SrSnWO6 (P312)

This crystal was derived from SrSnTeO6 (P312; itself a constructed crystal) by replacing Te by W.

We optimised the atoms and lattice with plane-wave r2SCAN, keeping the symmetry. For comparison we relaxed it with the hybrid HSE06, PBEsol and the machine-learned potential PET-OMat-S.

Computing times, on virtual CPUs of a shared AMD EPYC server
Method | k-points | One run
r2SCAN | 5×5×5 | 32 s on 1 CPU
PBEsol | 5×5×5 | 19 s on 1 CPU
r2SCAN (second run) | 5×5×5 | 68 s on 1 CPU
PBE0-1/3 | 3×3×3 | 53 s on 1 CPU
HSE06 | 3×3×3 | 51 s on 1 CPU
PET-OMat-S | n/a | under 1 s on 1 CPU
One run is the wall time to compute the 9-atom cell from scratch, at fixed geometry with those k-points, plus any analysis of its bands, orbitals and charges, which differs between methods. Semilocal runs correct the energies, forces and stresses of PBE0-1/3 and HSE06 for a coarse k-mesh, and a single run's time leaves them out.

Spin-orbit coupling is left out of the properties listed below, though the crystal holds W. The HSE06 k-mesh is coarse, which can put its gap about 0.05 eV off.

The crystal is trigonal (P312). Its primitive cell in extended XYZ format, in Å:
9
Lattice="5.3398 0 0 -2.6699 4.6244 0 0 0 5.2844" pbc="T T T"
O 2.041 0.085 3.737
O 4.246 1.725 3.737
O 1.723 2.814 3.737
O 3.617 2.814 1.548
O 3.299 0.085 1.548
O 1.094 1.725 1.548
Sr 0 0 0
Sn 0 3.083 2.642
W 2.67 1.541 2.642

Sr has 6 O at 2.56 Å; Sn has 6 O at 2.06 Å; W has 6 O at 1.93 Å.

Band gap (eV): r2SCAN gives 3.06, HSE06 gives 4.12, PBEsol gives 2.57
Formation energy (eV/atom): r2SCAN gives −2.423, HSE06 gives −2.237, PBEsol gives −2.286
Volume per atom (Å³): r2SCAN gives 14.50, HSE06 gives 14.52, PBEsol gives 14.41, PET-OMat-S gives 15.15
Mean static permittivity: r2SCAN gives 15.3, PBEsol gives 16.6
Bulk modulus (GPa): HSE06 gives 96, PBEsol gives 93, PET-OMat-S gives 87
Harmonic-mean electron mass (m_e): r2SCAN gives 0.754, HSE06 gives 0.728, PBEsol gives 0.660

In r2SCAN the gap is indirect; the valence edge is mainly O p. PBE0-1/3 typically makes a semiconductor's gap 1.1 eV too wide. The hybrid PBE0-1/3 in a DFT program disagrees on the band gap, giving 5.71 eV.

At 0 K, r2SCAN finds no imaginary vibration at the zone centre.